Relaxed structures: amorphous Co75Nb17Ta8

A learned potential made each cell by melting and quenching, and DFT then relaxed it at 0 K.

A cell of the glass, with its volume free (Co75Nb17Ta8), relaxed in r2SCAN:
100
Lattice="10.7769 0 0 0 10.7769 0 0 0 10.7769" pbc="T T T"
Co 9.126 5.257 0.067
Ta 4.725 3.945 0.577
Co 2.924 6.068 0.572
Co 6.805 5.925 0.682
Co 7.626 8.332 0.68
Nb 2.221 10.134 0.759
Co 0.138 0.858 0.91
Co 0.985 7.767 1.023
Co 7.601 3.755 1.051
Co 2.366 1.992 1.251
Co 3.487 8.16 1.391
Co 6.221 1.965 1.608
Nb 0.662 5.341 1.578
Co 9.21 6.908 1.615
Ta 9.914 9.455 2.006
Co 5.877 8.266 2.095
Co 7.419 10.481 2.087
Ta 4.782 10.607 2.077
Co 4.752 6.226 2.219
Nb 9.108 1.787 2.332
Co 2.985 4.424 2.366
Co 9.474 4.336 2.617
Co 0.884 2.736 2.821
Co 2.339 6.649 2.927
Co 2.267 0.337 3.021
Co 3.851 2.142 3.01
Nb 7.369 5.863 3.012
Co 5.341 3.961 3.118
Co 1.345 8.86 3.145
Co 8.044 8.471 3.42
Co 10.441 6.991 3.519
Co 3.793 8.611 3.636
Co 7.503 3.223 3.671
Co 0.12 0.321 3.797
Co 6.135 1.362 3.847
Co 0.775 4.918 4.094
Co 6.029 9.738 4.087
Co 6.019 7.433 4.437
Ta 8.325 0.241 4.452
Co 2.772 3.81 4.512
Co 4.099 0.225 4.609
Co 10.078 2.492 4.685
Ta 4.223 5.835 4.805
Nb 1.863 1.705 5.225
Nb 9.101 4.681 5.173
Co 6.522 4.927 5.228
Co 8.249 7.01 5.238
Co 2.058 9.92 5.163
Ta 1.844 7.39 5.282
Nb 10.174 8.955 5.291
Nb 4.925 2.83 5.506
Co 4.526 8.781 5.8
Co 7.727 2.397 5.869
Co 10.532 6.432 6.005
Co 5.905 0.552 6.214
Nb 7.331 9.263 6.245
Co 0.64 4.111 6.254
Co 9.889 0.779 6.367
Co 2.878 4.217 6.787
Co 3.574 0.333 6.869
Nb 6.254 6.809 7.093
Co 2.678 8.772 7.196
Co 7.601 4.558 7.31
Co 5.046 4.686 7.266
Co 3.787 6.735 7.315
Co 9.633 2.926 7.359
Co 1.175 2.023 7.454
Co 8.801 7.419 7.469
Nb 1 10.391 7.543
Co 1.618 6.016 7.569
Co 6.221 2.688 7.718
Co 0.336 7.911 7.893
Nb 7.869 0.878 8.124
Co 4.768 8.929 8.129
Co 9.417 9.647 8.089
Nb 9.923 5.293 8.242
Co 5.418 0.364 8.636
Nb 3.765 2.56 8.569
Co 1.29 3.835 8.683
Co 10.203 1.186 9.113
Co 3.409 5.176 9.123
Ta 7.135 8.895 9.103
Co 3.065 10.493 9.092
Co 8.252 3.492 9.321
Co 6.042 4.63 9.318
Co 7.663 6.352 9.311
Nb 2.363 7.905 9.506
Co 1.679 1.46 9.783
Co 0.896 5.834 9.931
Co 0.463 9.793 9.949
Co 6.196 2.284 10.003
Nb 9.854 7.741 10.066
Nb 5.066 6.946 10.179
Co 4.712 9.429 10.475
Co 8.938 10.263 10.508
Co 6.528 0.036 10.772
Co 4.19 1.216 10.761
Co 8.314 1.616 10.774
Ta 10.475 3.184 10.753
Co 2.23 3.815 10.758

A cell of the glass, with its volume free (Co75Nb17Ta8), relaxed in r2SCAN:
100
Lattice="10.7993 0 0 0 10.7993 0 0 0 10.7993" pbc="T T T"
Co 9.162 0.667 0.092
Co 7.742 2.711 0.388
Co 3.19 4.646 0.37
Co 4.131 0.327 0.473
Nb 7.601 5.546 0.544
Co 0.795 8.598 0.664
Ta 4.763 6.85 0.763
Co 9.668 3.987 0.925
Co 5.546 4.076 0.997
Co 5.539 9.263 0.956
Co 3.197 8.843 1.142
Co 1.938 0.147 1.208
Co 0.31 1.92 1.182
Co 9.357 7.774 1.416
Co 7.939 9.822 1.433
Co 0.109 5.928 1.46
Co 6.297 0.784 1.683
Co 1.449 3.969 1.726
Nb 3.704 2.41 1.834
Co 2.194 6.942 2.046
Co 6.965 7.605 2.03
Co 10.373 10.203 2.01
Nb 8.817 1.501 2.389
Co 7.768 3.826 2.602
Co 6.058 5.638 2.878
Co 1.773 9.325 2.915
Nb 3.58 5.198 3.025
Co 0.172 7.686 3.1
Co 4.425 7.813 3.089
Nb 3.953 10.465 3.113
Co 10.394 3.582 3.184
Co 6.222 9.516 3.218
Co 5.754 3.186 3.324
Nb 8.956 5.812 3.402
Ta 0.942 1.158 3.544
Co 0.951 5.523 3.735
Nb 8.686 8.766 3.727
Co 2.024 3.419 3.954
Co 3.818 1.774 4.198
Nb 6.513 0.884 4.257
Co 6.501 7.483 4.356
Co 9.055 0.381 4.475
Co 0.129 9.603 4.536
Ta 2.436 7.73 4.834
Nb 8.656 2.819 5.027
Co 4.247 3.939 5.035
Co 4.536 6.328 5.183
Co 2.255 10.431 5.152
Nb 6.805 5.045 5.292
Co 4.69 8.962 5.272
Co 0.186 3.722 5.558
Nb 10.681 6.75 5.626
Co 7.001 9.54 5.655
Co 2.034 2.059 5.814
Co 5.874 2.594 5.869
Co 8.267 7.294 5.995
Co 10.744 0.974 6.103
Nb 2.303 5.001 6.103
Co 9.215 9.513 6.227
Ta 4.214 0.614 6.286
Co 9.107 5.039 6.686
Co 6.099 7.41 6.69
Co 0.64 9.215 6.716
Co 7.619 0.814 6.79
Co 2.932 9.138 7.113
Co 3.764 2.928 7.229
Co 7.413 3.478 7.342
Co 5.214 4.696 7.309
Co 9.665 2.752 7.448
Co 1.811 0.282 7.714
Ta 3.977 6.96 7.678
Co 1.521 7.083 7.683
Co 9.848 7.658 7.809
Nb 5.522 9.71 7.776
Co 0.248 5.118 7.981
Co 5.789 1.78 8.149
Nb 1.319 2.708 8.1
Co 7.885 8.824 8.169
Nb 9.768 0.076 8.296
Ta 7.421 6.166 8.347
Co 2.697 4.878 8.623
Co 3.673 0.933 9.018
Co 7.991 1.904 9.019
Co 0.814 8.891 9.032
Co 8.95 4.22 9.303
Co 6.489 3.879 9.415
Co 5.695 7.894 9.372
Co 4.103 3.247 9.498
Co 4.914 5.502 9.621
Nb 3.33 9.22 9.609
Co 10.262 2.349 9.818
Co 0.857 0.285 10.002
Ta 9.954 6.588 9.986
Nb 6.879 10.542 9.969
Co 0.752 4.36 10.241
Ta 2.04 6.696 10.225
Co 9.582 9.288 10.328
Co 2.177 2.294 10.54
Co 5.63 1.957 10.563
Co 7.59 8.003 10.568

A cell of the glass, with its volume free (Co75Nb17Ta8), relaxed in r2SCAN:
100
Lattice="10.7843 0 0 0 10.7843 0 0 0 10.7843" pbc="T T T"
Co 5.962 2.51 0.055
Co 7.964 1.339 0.227
Co 10.297 2.665 0.349
Co 3.427 8.321 0.259
Co 9.518 6.378 0.524
Ta 0.788 4.734 0.561
Co 8.404 9.787 0.863
Ta 1.109 7.569 1.021
Co 5.736 4.575 1.18
Co 3.353 5.735 1.158
Co 6.026 0.321 1.365
Nb 1.488 1.54 1.352
Nb 8.54 4.18 1.355
Co 4.361 1.998 1.645
Nb 7.272 6.971 1.622
Co 0.176 9.976 1.701
Co 2.584 3.599 1.988
Co 5.233 8.477 1.967
Nb 3.296 10.179 2.012
Co 9.493 8.143 2.191
Ta 9.279 1.447 2.353
Co 6.861 2.586 2.418
Co 0.134 3.45 2.723
Co 10.528 5.919 2.664
Co 2.962 7.782 2.688
Co 4.875 6.334 2.793
Nb 7.29 9.661 2.959
Co 1.997 5.552 3.144
Nb 4.512 3.879 3.403
Co 6.856 5.026 3.373
Co 0.631 8.514 3.478
Co 0.95 0.447 3.594
Co 3.145 1.419 3.629
Co 9.599 10.177 3.623
Nb 5.546 1.046 3.864
Co 8.719 6.309 3.921
Co 8.749 3.644 3.985
Co 4.842 9.351 4.067
Co 6.384 7.477 4.238
Co 1.849 3.187 4.256
Co 7.997 1.22 4.619
Co 3.786 7.224 4.709
Co 8.884 8.352 4.838
Co 6.564 3.21 4.919
Co 0.102 4.873 4.895
Nb 2.503 9.464 4.892
Co 1.313 6.984 5.014
Nb 10.414 2.079 5.074
Co 2.791 5.098 5.386
Co 2.056 1.105 5.701
Nb 5.282 5.563 5.66
Nb 7.004 9.866 5.71
Co 7.923 5.035 5.775
Co 4.271 0.153 5.854
Ta 10.616 10.097 5.888
Ta 4.127 2.727 5.954
Co 9.853 6.664 6.225
Co 7.381 7.303 6.341
Co 8.261 2.656 6.53
Co 4.896 8.534 6.454
Co 6.3 1.442 6.611
Co 1.605 3.41 6.579
Co 0.809 8.152 7.009
Co 8.646 0.352 7.129
Co 3.106 7.156 7.052
Ta 9.943 4.243 7.249
Co 1.328 5.702 7.191
Co 6.254 3.989 7.279
Co 0.461 1.478 7.371
Co 9.119 8.502 7.644
Co 3.582 4.507 7.725
Ta 2.39 10.212 7.717
Co 2.869 1.936 8.02
Co 4.969 10.684 8.007
Co 8.217 5.92 8.064
Co 6.73 9.112 8.054
Nb 5.73 6.638 8.291
Co 5.052 2.402 8.539
Co 10.756 10.141 8.536
Co 4.186 8.552 8.831
Co 6.862 0.974 8.879
Nb 9.452 1.936 8.956
Co 1.117 3.749 8.955
Nb 10.52 6.578 9.04
Co 7.391 3.422 9.147
Co 1.667 8.221 9.156
Co 8.477 10.132 9.327
Ta 2.872 6.134 9.545
Co 1.285 1.354 9.611
Co 5.213 4.581 9.606
Co 9.485 4.458 9.694
Co 7.963 7.735 9.816
Nb 3.925 0.469 10.228
Co 7.359 5.497 10.26
Nb 3.274 3.274 10.363
Co 10.136 8.691 10.378
Nb 6.049 9.288 10.532
Co 1.644 10.01 10.565
Co 10.188 0.316 10.727
Co 5.284 6.811 10.778

A cell of the glass, with its volume free (Co75Nb17Ta8), relaxed in r2SCAN:
100
Lattice="10.7825 0 0 0 10.7825 0 0 0 10.7825" pbc="T T T"
Co 0.925 10.661 0.209
Ta 1.124 3.146 0.308
Co 8.246 8.303 0.34
Co 7.472 5.914 0.485
Ta 9.081 0.031 0.552
Co 5.154 6.095 0.911
Co 1.855 7.489 0.92
Co 10.635 8.732 1.008
Co 7.533 2.046 1.062
Nb 6.341 10.141 1.114
Co 8.793 4.216 1.386
Co 0.336 5.277 1.471
Ta 5.813 3.854 1.643
Nb 2.847 5.367 1.619
Co 3.782 0.263 1.724
Co 3.505 2.732 1.749
Nb 4.301 8.283 1.798
Co 9.131 6.715 1.952
Co 1.638 1.213 2.099
Co 6.737 7.593 2.063
Co 2.045 9.479 2.196
Co 8.763 9.105 2.469
Co 5.62 1.473 2.575
Nb 10.034 2.226 2.569
Co 10.692 10.458 2.68
Co 8.097 0.607 2.895
Co 7.387 5.372 3.024
Co 1.41 3.495 3.102
Co 5.078 5.919 3.235
Co 7.67 2.977 3.281
Nb 0.402 7.505 3.272
Co 9.958 4.891 3.498
Co 6.687 9.592 3.559
Co 3.646 4.244 3.705
Co 2.932 7.593 3.76
Co 4.342 10.063 3.842
Ta 3.266 1.713 4.135
Ta 8.162 7.447 4.225
Co 5.345 7.869 4.304
Co 0.658 1.263 4.441
Co 5.724 3.7 4.438
Co 1.703 5.49 4.388
Nb 1.815 9.923 4.768
Nb 6.388 1.019 4.873
Nb 9.305 10.381 4.853
Co 8.957 2.053 5.106
Nb 8.266 4.464 5.379
Co 6.34 6.062 5.358
Co 10.452 5.964 5.546
Co 10.179 8.242 5.467
Co 3.734 6.156 5.63
Nb 0.465 3.422 5.677
Co 2.993 3.858 5.883
Co 1.606 7.53 5.873
Co 3.855 8.495 5.965
Co 4.216 10.765 6.123
Ta 6.495 9.237 6.155
Co 4.522 2.234 6.446
Co 6.877 2.694 6.505
Co 2.112 1.336 6.556
Co 5.234 4.46 6.615
Co 8.405 6.74 6.58
Co 10.514 1.296 6.751
Co 8.234 0.497 7.025
Co 1.6 5.403 7.028
Co 8.682 8.851 7.34
Nb 0.197 9.731 7.297
Co 2.57 9.764 7.571
Co 5.991 0.756 7.696
Co 7.254 4.89 7.722
Co 9.93 5.077 7.657
Nb 5.633 7.062 7.661
Co 10.752 7.253 7.824
Nb 8.787 2.837 7.942
Co 2.709 7.446 7.921
Co 3.79 5.308 8.153
Co 4.834 9.345 8.172
Co 3.83 0.819 8.44
Co 0.398 3.088 8.496
Nb 2.838 3.069 8.458
Co 5.606 3.103 8.528
Co 1.403 0.763 8.844
Co 9.869 0.674 9.024
Ta 8.22 6.811 9.045
Nb 7.224 9.703 9.087
Co 7.506 1.341 9.522
Co 9.828 9.039 9.479
Co 5.751 5.36 9.572
Nb 1.475 5.592 9.6
Co 1.306 8.447 9.601
Co 9.651 4.687 9.969
Co 7.362 3.737 10.115
Co 3.701 7.02 10.051
Ta 3.402 9.711 10.228
Co 5.956 7.878 10.335
Nb 5.226 1.62 10.503
Co 3.875 4.103 10.464
Co 2.811 1.473 10.638
Co 9.535 2.434 10.555
Co 10.267 6.829 10.585
